Relaxed structures from a DFT study of the bcc Mo(110) / B20 CoSi(001) junction

They can include metastable forms and reference structures, such as a clean host or a free molecule. Learned potentials proposed many of the starting structures, and made any amorphous part.

The stack (30 Co, 40 Mo and 30 Si atoms), relaxed in r2SCAN under constraints:
100
Lattice="6.2496 0 0 -3.1248 9.1041 0 0 0 34" pbc="T T F"
Mo 1.562 0 6.5
Mo 4.687 0 6.5
Mo 0 2.276 6.5
Mo 3.125 2.276 6.5
Mo -1.562 4.552 6.5
Mo 1.562 4.552 6.5
Mo 0 6.828 6.5
Mo 3.125 6.828 6.5
Mo 0 0 8.711
Mo 3.125 0 8.711
Mo 1.562 2.276 8.711
Mo 4.687 2.276 8.711
Mo 0 4.552 8.711
Mo 3.125 4.552 8.711
Mo -1.562 6.828 8.711
Mo 1.562 6.828 8.711
Mo -0.001 2.293 10.919
Mo 3.125 2.279 10.922
Mo -1.565 4.561 10.934
Mo 1.557 4.556 10.943
Mo -0.001 6.818 10.939
Mo 3.125 6.817 10.923
Mo -1.57 9.103 10.919
Mo 1.559 9.1 10.915
Mo 3.114 0.005 13.12
Mo 1.573 2.287 13.148
Mo 4.696 2.29 13.098
Mo -3.114 9.101 13.056
Mo 0.001 4.54 13.202
Mo 3.107 4.563 13.163
Mo -1.559 6.82 13.156
Mo 1.534 6.817 13.155
Mo 4.662 0.037 15.187
Mo 0.037 2.176 15.291
Mo 3.197 2.268 15.325
Mo 4.608 4.523 15.324
Mo 3.1 6.905 15.253
Mo -1.606 9.099 15.338
Mo 1.523 4.549 15.491
Mo -0.021 6.865 15.475
Co 3.047 0.031 17.277
Si 1.89 2.229 17.345
Co -0.144 3.228 17.437
Co 3.023 5.986 17.436
Si 2.096 8.14 17.373
Si -0.953 5.303 17.499
Si 4.597 1.593 17.669
Si -1.701 7.669 17.848
Co 0.522 0.655 18.153
Co 3.643 3.659 18.155
Si 1.423 4.67 18.192
Co 0.532 6.792 18.292
Co 1.42 8.976 19.448
Si 2.407 0.704 19.491
Co 1.402 2.841 19.531
Co -1.72 5.922 19.541
Si -0.783 3.732 19.591
Si 2.405 6.789 19.578
Si -0.17 1.287 20.32
Si 2.979 4.314 20.336
Co 3.858 2.221 20.44
Co 0.749 5.263 20.448
Si -0.165 7.381 20.367
Co -2.368 8.312 20.426
Co 2.989 0.09 21.703
Co -0.145 3.113 21.718
Co 2.98 6.153 21.717
Si 2.002 8.32 21.737
Si 1.994 2.231 21.751
Si -1.128 5.276 21.758
Co 0.495 0.728 22.623
Si 4.539 1.669 22.569
Co 3.622 3.763 22.627
Si 1.417 4.704 22.576
Co 0.501 6.804 22.621
Si -1.71 7.745 22.567
Co 1.407 2.868 23.912
Co -1.718 5.903 23.912
Co 1.407 8.937 23.912
Si 2.389 0.715 23.953
Si -0.736 3.75 23.953
Si 2.389 6.784 23.953
Si -0.153 1.287 24.777
Co 3.89 2.231 24.831
Si 2.972 4.321 24.777
Co 0.765 5.266 24.831
Si -0.153 7.356 24.777
Co -2.36 8.3 24.831
Co 2.982 0.087 26.114
Co -0.142 3.122 26.114
Co 2.982 6.156 26.114
Si 2 2.24 26.155
Si -1.125 5.274 26.155
Si 2 8.309 26.155
Co 0.499 0.724 27.033
Si 4.542 1.668 26.979
Co 3.624 3.758 27.033
Si 1.417 4.703 26.979
Co 0.499 6.793 27.033
Si -1.708 7.737 26.979

The stack (30 Co, 40 Mo and 30 Si atoms), relaxed in r2SCAN under constraints:
100
Lattice="6.2496 0 0 -3.1248 9.1041 0 0 0 34" pbc="T T F"
Mo 1.562 0 6.5
Mo 4.687 0 6.5
Mo 0 2.276 6.5
Mo 3.125 2.276 6.5
Mo -1.562 4.552 6.5
Mo 1.562 4.552 6.5
Mo 0 6.828 6.5
Mo 3.125 6.828 6.5
Mo 0 0 8.711
Mo 3.125 0 8.711
Mo 1.562 2.276 8.711
Mo 4.687 2.276 8.711
Mo 0 4.552 8.711
Mo 3.125 4.552 8.711
Mo -1.562 6.828 8.711
Mo 1.562 6.828 8.711
Mo 0 2.273 10.922
Mo 3.126 2.258 10.919
Mo -1.559 4.556 10.915
Mo 1.57 4.553 10.919
Mo 0.001 6.838 10.939
Mo 3.125 6.839 10.923
Mo -1.557 9.1 10.943
Mo 1.565 9.095 10.934
Mo 1.551 2.264 13.149
Mo 4.678 2.261 13.098
Mo 0.011 4.546 13.12
Mo 3.114 4.554 13.056
Mo 3.124 0.012 13.202
Mo -1.534 6.839 13.155
Mo 1.559 6.836 13.156
Mo -3.107 9.093 13.163
Mo -1.538 4.515 15.187
Mo 4.767 0.029 15.324
Mo -0.073 2.284 15.325
Mo 3.088 2.375 15.291
Mo 1.606 4.557 15.339
Mo 3.15 6.751 15.253
Mo 1.602 0.002 15.491
Mo 0.021 6.79 15.475
Si 1.234 2.323 17.345
Co 0.077 4.521 17.277
Co 3.267 1.324 17.437
Si 4.153 5.516 17.373
Co 3.225 7.67 17.436
Si 0.951 8.353 17.499
Si 4.777 2.959 17.67
Si 1.7 5.988 17.848
Co 5.73 0.893 18.156
Co 2.601 3.897 18.154
Si -1.425 8.986 18.193
Co -0.534 6.865 18.292
Co -1.421 4.68 19.448
Co 1.721 1.712 19.531
Si 0.717 3.848 19.492
Co 1.719 7.734 19.541
Si 3.907 0.82 19.592
Si 3.843 6.867 19.578
Si 0.145 0.238 20.337
Si 3.294 3.265 20.32
Co -0.735 2.331 20.44
Co 2.367 5.345 20.427
Si 0.164 6.275 20.367
Co -0.751 8.393 20.448
Co 3.269 1.439 21.718
Co 0.135 4.462 21.704
Si 4.247 5.336 21.737
Co 3.269 7.503 21.717
Si 1.129 2.321 21.751
Si 1.127 8.38 21.759
Co 5.752 0.789 22.627
Si 4.834 2.883 22.569
Co 2.629 3.824 22.623
Si 1.709 5.911 22.567
Co -0.502 6.852 22.621
Si -1.418 8.952 22.576
Co 1.717 1.684 23.912
Co -1.408 4.719 23.912
Co 1.717 7.754 23.912
Si 3.86 0.802 23.954
Si 0.735 3.837 23.954
Si 3.86 6.872 23.954
Si 0.152 0.231 24.777
Co -0.766 2.321 24.831
Si 3.277 3.265 24.777
Co 2.359 5.356 24.831
Si 0.152 6.3 24.777
Co -0.766 8.391 24.831
Co 3.266 1.43 26.114
Co 0.141 4.465 26.114
Co 3.266 7.5 26.114
Si 1.123 2.312 26.156
Si 4.248 5.347 26.156
Si 1.123 8.382 26.156
Co 5.749 0.794 27.033
Si 4.831 2.884 26.979
Co 2.624 3.828 27.033
Si 1.707 5.919 26.979
Co -0.5 6.863 27.033
Si -1.418 8.954 26.979

The stack (30 Co, 40 Mo and 30 Si atoms), relaxed in r2SCAN under constraints:
100
Lattice="6.2496 0 0 -3.1248 9.1041 0 0 0 34" pbc="T T F"
Mo 1.562 0 6.5
Mo 4.687 0 6.5
Mo 0 2.276 6.5
Mo 3.125 2.276 6.5
Mo -1.562 4.552 6.5
Mo 1.562 4.552 6.5
Mo 0 6.828 6.5
Mo 3.125 6.828 6.5
Mo 0 0 8.711
Mo 3.125 0 8.711
Mo 1.562 2.276 8.711
Mo 4.687 2.276 8.711
Mo 0 4.552 8.711
Mo 3.125 4.552 8.711
Mo -1.562 6.828 8.711
Mo 1.562 6.828 8.711
Mo 4.693 0.011 10.926
Mo -0.004 2.266 10.93
Mo 3.118 2.271 10.924
Mo 1.563 4.54 10.913
Mo -1.562 4.555 10.922
Mo -0.002 6.828 10.92
Mo 3.121 6.836 10.929
Mo -1.564 9.101 10.945
Mo 4.709 2.265 13.142
Mo -0.013 4.55 13.136
Mo 3.124 4.557 13.087
Mo 1.569 6.848 13.08
Mo -0.015 9.085 13.144
Mo 0.008 0.002 13.204
Mo 1.553 2.26 13.158
Mo -1.543 6.831 13.162
Mo 3.129 2.304 15.164
Mo 1.553 4.611 15.208
Mo 3.167 6.728 15.258
Mo 0.114 6.833 15.317
Mo 1.473 9.089 15.314
Mo 4.649 4.527 15.423
Mo 0.011 2.316 15.493
Mo -1.648 9.079 15.618
Co 2.24 3.553 17.311
Si 0.048 4.51 17.317
Co -1.096 6.704 17.338
Si 3.152 1.394 17.417
Co 5.403 0.677 17.477
Si 3.085 7.71 17.475
Si 0.608 8.139 17.835
Si 3.712 5.116 17.984
Si 0.732 2.074 18.101
Co 1.529 6.052 18.093
Co 4.685 3.026 18.167
Co -1.54 9.072 18.326
Co 3.826 0.817 19.525
Si 2.844 3 19.546
Co 0.68 3.899 19.484
Si -0.32 6.054 19.497
Co 3.775 6.899 19.518
Si 2.832 9.072 19.627
Si 5.37 2.43 20.327
Si 2.217 5.457 20.315
Co 1.347 1.5 20.444
Co 4.455 4.523 20.403
Co 1.322 7.539 20.429
Si -0.856 8.483 20.394
Co 5.352 0.601 21.727
Co 2.225 3.638 21.697
Si 0.082 4.511 21.734
Co -0.897 6.65 21.71
Si 3.216 1.479 21.753
Si 3.205 7.534 21.753
Si 0.67 2.05 22.573
Co 4.713 2.992 22.616
Si 3.791 5.079 22.558
Co 1.583 6.017 22.619
Si 0.672 8.107 22.573
Co -1.538 9.055 22.622
Co 3.801 0.848 23.91
Co 0.676 3.882 23.91
Co 3.801 6.917 23.91
Si 2.819 3.001 23.951
Si -0.306 6.035 23.951
Si 2.819 9.07 23.951
Co 1.318 1.485 24.828
Si 5.361 2.429 24.774
Co 4.443 4.519 24.828
Si 2.236 5.463 24.774
Co 1.318 7.554 24.828
Si -0.889 8.498 24.774
Co 5.35 0.594 26.112
Co 2.226 3.629 26.112
Co -0.899 6.663 26.112
Si 3.208 1.476 26.153
Si 0.083 4.51 26.153
Si 3.208 7.545 26.153
Si 0.666 2.048 26.976
Co 4.709 2.992 27.03
Si 3.791 5.082 26.976
Co 1.584 6.026 27.03
Si 0.666 8.117 26.976
Co -1.541 9.061 27.03

The stack (29 Co, 40 Mo and 29 Si atoms), relaxed in r2SCAN under constraints:
98
Lattice="6.2496 0 0 -3.1248 9.1041 0 0 0 34" pbc="T T F"
Mo 1.562 0 6.5
Mo 4.687 0 6.5
Mo 0 2.276 6.5
Mo 3.125 2.276 6.5
Mo -1.562 4.552 6.5
Mo 1.562 4.552 6.5
Mo 0 6.828 6.5
Mo 3.125 6.828 6.5
Mo 0 0 8.711
Mo 3.125 0 8.711
Mo 1.562 2.276 8.711
Mo 4.687 2.276 8.711
Mo 0 4.552 8.711
Mo 3.125 4.552 8.711
Mo -1.562 6.828 8.711
Mo 1.562 6.828 8.711
Mo 1.558 0.008 10.937
Mo 4.683 0.008 10.94
Mo 0 2.263 10.922
Mo 3.122 2.268 10.935
Mo 1.561 4.539 10.928
Mo -1.562 4.551 10.92
Mo 0.003 6.84 10.912
Mo 3.127 6.836 10.919
Mo 0.01 4.528 13.07
Mo 3.141 4.55 13.11
Mo 1.576 6.834 13.104
Mo -1.573 6.868 13.126
Mo 0.016 0.023 13.158
Mo 3.114 0.014 13.189
Mo 1.553 2.232 13.181
Mo 4.694 2.271 13.171
Mo -1.48 4.61 15.23
Mo 0.005 6.789 15.202
Mo 3.056 2.289 15.345
Mo 1.549 4.507 15.256
Mo 3.161 6.866 15.303
Mo 1.602 9.091 15.292
Mo -0.011 2.293 15.461
Mo 1.586 0.023 15.729
Co 3.458 4.987 17.184
Si 1.404 6.095 17.211
Co 0.514 8.238 17.24
Si 4.49 2.897 17.256
Si -1.258 6.725 17.45
Si 1.863 3.363 17.633
Si 5.485 0.574 17.676
Co -0.181 4.453 17.795
Co 2.879 1.367 17.903
Co 2.927 7.541 17.964
Co 5.236 2.24 19.238
Co 2.021 5.285 19.244
Co -1.082 8.326 19.217
Si 1.128 1.359 19.265
Si 4.224 4.442 19.276
Si 1.067 7.468 19.319
Si 3.625 0.79 20.024
Si 0.488 3.841 20.022
Si 3.633 6.88 20.05
Co 2.737 2.902 20.137
Co 2.732 8.988 20.141
Co -0.419 5.932 20.153
Co 0.482 2.022 21.409
Co 3.604 5.056 21.422
Co 0.482 8.091 21.438
Si 4.587 2.897 21.466
Si 1.461 5.931 21.465
Si -1.652 8.963 21.454
Si 5.172 0.437 22.279
Co 2.96 1.374 22.332
Si 2.047 3.468 22.271
Co -0.161 4.404 22.335
Si -1.078 6.499 22.284
Co 2.966 7.447 22.331
Co 5.181 2.271 23.622
Co 2.056 5.305 23.622
Co -1.069 8.34 23.622
Si 1.074 1.389 23.663
Si 4.199 4.424 23.663
Si 1.074 7.458 23.663
Si 3.616 0.817 24.486
Co 2.698 2.908 24.54
Si 0.491 3.852 24.486
Co -0.427 5.942 24.54
Si 3.616 6.886 24.486
Co 2.698 8.977 24.54
Co 0.48 2.017 25.824
Co 3.605 5.052 25.824
Co 0.48 8.086 25.824
Si 4.587 2.899 25.865
Si 1.462 5.933 25.865
Si -1.662 8.968 25.865
Si 5.17 0.436 26.688
Co 2.963 1.38 26.742
Si 2.046 3.471 26.688
Co -0.161 4.415 26.742
Si -1.079 6.505 26.688
Co 2.963 7.449 26.742

The stack (30 Co, 40 Mo and 30 Si atoms, net moment 0.2 μB), relaxed in r2SCAN under constraints:
100
Lattice="6.2496 0 0 -3.1248 9.1041 0 0 0 34" pbc="T T F"
Mo 1.562 0 6.5
Mo 4.687 0 6.5
Mo 0 2.276 6.5
Mo 3.125 2.276 6.5
Mo -1.562 4.552 6.5
Mo 1.562 4.552 6.5
Mo 0 6.828 6.5
Mo 3.125 6.828 6.5
Mo 0 0 8.711
Mo 3.125 0 8.711
Mo 1.562 2.276 8.711
Mo 4.687 2.276 8.711
Mo 0 4.552 8.711
Mo 3.125 4.552 8.711
Mo -1.562 6.828 8.711
Mo 1.562 6.828 8.711
Mo -0.001 2.293 10.919
Mo 3.125 2.278 10.922
Mo -1.563 4.56 10.934
Mo 1.56 4.555 10.943
Mo 0 6.817 10.939
Mo 3.125 6.816 10.924
Mo -1.568 9.102 10.92
Mo 1.56 9.098 10.915
Mo 3.111 0.002 13.12
Mo 1.573 2.288 13.146
Mo 4.697 2.288 13.096
Mo -3.114 9.101 13.056
Mo 0.003 4.539 13.205
Mo 3.11 4.563 13.164
Mo -1.556 6.815 13.156
Mo 1.537 6.815 13.157
Mo 4.664 0.034 15.189
Mo 0.034 2.177 15.293
Mo 3.191 2.269 15.321
Mo 4.61 4.519 15.332
Mo 3.11 6.904 15.255
Mo -1.602 9.1 15.329
Mo 1.525 4.551 15.498
Mo -0.015 6.868 15.477
Co 3.048 0.032 17.292
Si 1.88 2.23 17.337
Co 3.027 5.986 17.442
Si 2.101 8.141 17.369
Co -0.137 3.24 17.456
Si -0.948 5.316 17.503
Si 4.62 1.59 17.592
Si -1.7 7.67 17.833
Co 0.529 0.654 18.179
Co 3.644 3.654 18.162
Si 1.419 4.688 18.2
Co 0.535 6.808 18.304
Co 1.444 9 19.447
Si 2.425 0.726 19.496
Co 1.43 2.862 19.537
Si -0.771 3.756 19.602
Co -1.716 5.941 19.552
Si 2.409 6.801 19.583
Si -0.161 1.314 20.333
Si 2.987 4.342 20.354
Si -0.158 7.398 20.376
Co -2.378 8.336 20.435
Co 3.857 2.249 20.46
Co 0.756 5.285 20.465
Co 2.997 0.106 21.705
Co -0.14 3.129 21.729
Co 2.989 6.178 21.733
Si 1.999 2.252 21.769
Si -1.121 5.297 21.773
Si 2.007 8.342 21.759
Co 0.506 0.749 22.644
Si 4.545 1.69 22.589
Co 3.628 3.789 22.649
Si 1.424 4.724 22.587
Co 0.504 6.825 22.643
Si -1.703 7.766 22.579
Co 1.407 2.892 23.936
Co -1.718 5.926 23.936
Co 1.407 8.961 23.936
Si 2.389 0.739 23.977
Si -0.736 3.773 23.977
Si 2.389 6.808 23.977
Si -0.153 1.311 24.8
Si 2.972 4.345 24.8
Si -0.153 7.38 24.8
Co 3.89 2.255 24.854
Co 0.765 5.289 24.854
Co -2.36 8.324 24.854
Co 2.983 0.111 26.138
Co -0.142 3.145 26.138
Co 2.983 6.18 26.138
Si 2.001 2.264 26.179
Si -1.124 5.298 26.179
Si 2.001 8.333 26.179
Si 4.542 1.692 27.002
Si 1.418 4.726 27.002
Si -1.707 7.761 27.002
Co 0.5 0.748 27.056
Co 3.625 3.782 27.056
Co 0.5 6.817 27.056

The stack (30 Co, 40 Mo and 30 Si atoms, net moment 1.4 μB), relaxed in r2SCAN under constraints:
100
Lattice="6.2496 0 0 -3.1248 9.1041 0 0 0 34" pbc="T T F"
Mo 1.562 0 6.5
Mo 4.687 0 6.5
Mo 0 2.276 6.5
Mo 3.125 2.276 6.5
Mo -1.562 4.552 6.5
Mo 1.562 4.552 6.5
Mo 0 6.828 6.5
Mo 3.125 6.828 6.5
Mo 0 0 8.711
Mo 3.125 0 8.711
Mo 1.562 2.276 8.711
Mo 4.687 2.276 8.711
Mo 0 4.552 8.711
Mo 3.125 4.552 8.711
Mo -1.562 6.828 8.711
Mo 1.562 6.828 8.711
Mo 4.693 0.012 10.927
Mo -0.005 2.268 10.929
Mo 3.118 2.272 10.923
Mo 1.562 4.542 10.914
Mo -1.562 4.557 10.922
Mo -0.002 6.83 10.92
Mo 3.121 6.837 10.929
Mo -1.565 9.102 10.946
Mo 4.708 2.269 13.143
Mo -0.014 4.552 13.134
Mo 3.124 4.559 13.086
Mo 1.57 6.851 13.08
Mo -0.016 9.085 13.144
Mo 0.008 0.003 13.203
Mo 1.551 2.261 13.156
Mo -1.544 6.832 13.165
Mo 3.124 2.302 15.159
Mo 1.555 4.612 15.206
Mo 3.168 6.732 15.259
Mo 0.115 6.833 15.317
Mo 1.475 9.093 15.315
Mo 4.645 4.526 15.434
Mo 0.01 2.316 15.493
Mo -1.648 9.079 15.619
Co 2.256 3.554 17.315
Si 0.062 4.513 17.313
Co -1.085 6.704 17.347
Si 3.165 1.39 17.411
Co 5.418 0.67 17.487
Si 3.098 7.701 17.481
Si 0.623 8.133 17.821
Si 3.722 5.117 17.99
Si 0.749 2.069 18.093
Co 1.539 6.048 18.103
Co 4.695 3.021 18.175
Co -1.527 9.071 18.339
Co 3.827 0.808 19.526
Si 2.851 2.995 19.549
Co 0.682 3.886 19.485
Si -0.308 6.05 19.503
Co 3.786 6.893 19.529
Si 2.84 9.061 19.634
Si 5.38 2.42 20.337
Si 2.226 5.449 20.322
Co 4.471 4.512 20.407
Co 1.335 7.529 20.443
Si -0.845 8.469 20.406
Co 1.369 1.487 20.45
Co 5.362 0.596 21.734
Co 2.235 3.63 21.7
Si 0.093 4.5 21.743
Co -0.887 6.637 21.719
Si 3.227 1.471 21.766
Si 3.217 7.523 21.767
Si 0.681 2.041 22.579
Co 4.723 2.979 22.633
Si 3.801 5.068 22.568
Co 1.591 6.005 22.634
Si 0.681 8.096 22.579
Co -1.525 9.046 22.639
Co 3.817 0.833 23.927
Co 0.692 3.868 23.927
Co 3.817 6.903 23.927
Si 2.835 2.986 23.969
Si -0.29 6.021 23.969
Si 2.835 9.056 23.969
Co 1.334 1.47 24.846
Si 5.377 2.414 24.792
Co 4.459 4.505 24.846
Si 2.252 5.449 24.792
Co 1.334 7.54 24.846
Si -0.873 8.484 24.792
Co 5.366 0.58 26.129
Co 2.241 3.614 26.129
Co -0.883 6.649 26.129
Si 3.223 1.461 26.171
Si 0.099 4.496 26.171
Si 3.223 7.531 26.171
Si 0.682 2.033 26.994
Co 4.724 2.977 27.048
Si 3.807 5.068 26.994
Co 1.6 6.012 27.048
Si 0.682 8.103 26.994
Co -1.525 9.047 27.048

One of the parted halves (40 Mo atoms), relaxed in r2SCAN with the first 16 atoms held:
40
Lattice="6.2496 0 0 -3.1248 9.1041 0 0 0 34" pbc="T T F"
Mo 1.562 0 6.5
Mo 4.687 0 6.5
Mo 0 2.276 6.5
Mo 3.125 2.276 6.5
Mo -1.562 4.552 6.5
Mo 1.562 4.552 6.5
Mo 0 6.828 6.5
Mo 3.125 6.828 6.5
Mo 0 0 8.711
Mo 3.125 0 8.711
Mo 1.562 2.276 8.711
Mo 4.687 2.276 8.711
Mo 0 4.552 8.711
Mo 3.125 4.552 8.711
Mo -1.562 6.828 8.711
Mo 1.562 6.828 8.711
Mo 1.563 0 10.926
Mo 4.688 0 10.926
Mo -0.001 2.276 10.926
Mo 3.124 2.276 10.926
Mo -1.562 4.552 10.926
Mo 1.563 4.552 10.926
Mo -0.001 6.828 10.926
Mo 3.124 6.828 10.926
Mo 0 0 13.155
Mo 3.125 0 13.155
Mo 1.562 2.276 13.155
Mo 4.687 2.276 13.155
Mo 0 4.552 13.156
Mo 3.124 4.552 13.155
Mo -1.563 6.828 13.156
Mo 1.562 6.828 13.155
Mo 1.562 0 15.249
Mo 4.686 -0.001 15.249
Mo 0 2.275 15.249
Mo 3.125 2.276 15.249
Mo -1.562 4.552 15.248
Mo 1.562 4.552 15.249
Mo 0 6.828 15.249
Mo 3.125 6.829 15.249

One of the parted halves (30 Co and 30 Si atoms), relaxed in r2SCAN with the first 24 atoms held:
60
Lattice="6.2496 0 0 -3.1248 9.1041 0 0 0 34" pbc="T T F"
Co 1.407 2.892 23.936
Co -1.718 5.926 23.936
Co 1.407 8.961 23.936
Si 2.389 0.739 23.977
Si -0.736 3.773 23.977
Si 2.389 6.808 23.977
Si -0.153 1.311 24.8
Si 2.972 4.345 24.8
Si -0.153 7.38 24.8
Co 3.89 2.255 24.854
Co 0.765 5.289 24.854
Co -2.36 8.324 24.854
Co 2.983 0.111 26.138
Co -0.142 3.145 26.138
Co 2.983 6.18 26.138
Si 2.001 2.264 26.179
Si -1.124 5.298 26.179
Si 2.001 8.333 26.179
Si 4.542 1.692 27.002
Si 1.418 4.726 27.002
Si -1.707 7.761 27.002
Co 0.5 0.748 27.056
Co 3.625 3.782 27.056
Co 0.5 6.817 27.056
Si 2.034 2.193 17.421
Si -1.092 5.228 17.42
Si 2.034 8.262 17.42
Co 3.016 0.106 17.463
Co -0.109 3.141 17.463
Co 3.015 6.176 17.463
Si 4.548 1.659 18.04
Si 1.423 4.693 18.041
Si -1.702 7.728 18.039
Co 0.484 0.709 18.274
Co 3.609 3.744 18.273
Co 0.484 6.779 18.274
Si 2.389 0.732 19.563
Co 1.418 2.89 19.558
Si -0.736 3.767 19.563
Co -1.707 5.925 19.558
Si 2.389 6.801 19.563
Co 1.418 8.96 19.558
Si -0.159 1.318 20.381
Co 3.876 2.247 20.449
Si 2.966 4.352 20.38
Co 0.751 5.281 20.449
Si -0.159 7.387 20.38
Co -2.373 8.316 20.449
Co 2.981 0.114 21.74
Co -0.144 3.149 21.74
Co 2.98 6.183 21.739
Si 1.998 2.263 21.775
Si -1.127 5.298 21.775
Si 1.997 8.333 21.775
Co 0.496 0.752 22.646
Si 4.54 1.695 22.593
Co 3.621 3.786 22.646
Si 1.415 4.73 22.593
Co 0.496 6.821 22.646
Si -1.71 7.765 22.593

One of the parted halves (30 Co and 30 Si atoms, net moment 1.6 μB), relaxed in r2SCAN with the first 24 atoms held:
60
Lattice="6.2496 0 0 -3.1248 9.1041 0 0 0 34" pbc="T T F"
Co 1.407 2.892 23.936
Co -1.718 5.926 23.936
Co 1.407 8.961 23.936
Si 2.389 0.739 23.977
Si -0.736 3.773 23.977
Si 2.389 6.808 23.977
Si -0.153 1.311 24.8
Si 2.972 4.345 24.8
Si -0.153 7.38 24.8
Co 3.89 2.255 24.854
Co 0.765 5.289 24.854
Co -2.36 8.324 24.854
Co 2.983 0.111 26.138
Co -0.142 3.145 26.138
Co 2.983 6.18 26.138
Si 2.001 2.264 26.179
Si -1.124 5.298 26.179
Si 2.001 8.333 26.179
Si 4.542 1.692 27.002
Si 1.418 4.726 27.002
Si -1.707 7.761 27.002
Co 0.5 0.748 27.056
Co 3.625 3.782 27.056
Co 0.5 6.817 27.056
Co 3.023 0.079 17.396
Si 2.028 2.203 17.353
Co -0.103 3.118 17.4
Si -1.101 5.235 17.356
Co 3.016 6.148 17.395
Si 2.039 8.267 17.365
Si 4.545 1.634 17.97
Si 1.419 4.67 17.976
Si -1.709 7.704 17.96
Co 0.518 0.7 18.265
Co 3.637 3.737 18.264
Co 0.5 6.77 18.266
Si 2.398 0.732 19.542
Co 1.431 2.898 19.532
Si -0.726 3.765 19.539
Co -1.697 5.948 19.541
Si 2.392 6.809 19.532
Co 1.426 8.97 19.53
Si -0.15 1.321 20.36
Co 3.871 2.249 20.437
Si 2.971 4.35 20.359
Co 0.737 5.29 20.437
Si -0.147 7.399 20.365
Co -2.387 8.311 20.446
Co 2.989 0.112 21.725
Co -0.138 3.142 21.721
Co 2.989 6.179 21.702
Si 2.003 2.26 21.768
Si -1.119 5.296 21.774
Si 1.999 8.338 21.772
Co 0.508 0.754 22.642
Si 4.546 1.693 22.589
Co 3.63 3.79 22.637
Si 1.423 4.724 22.58
Co 0.513 6.815 22.639
Si -1.697 7.763 22.584
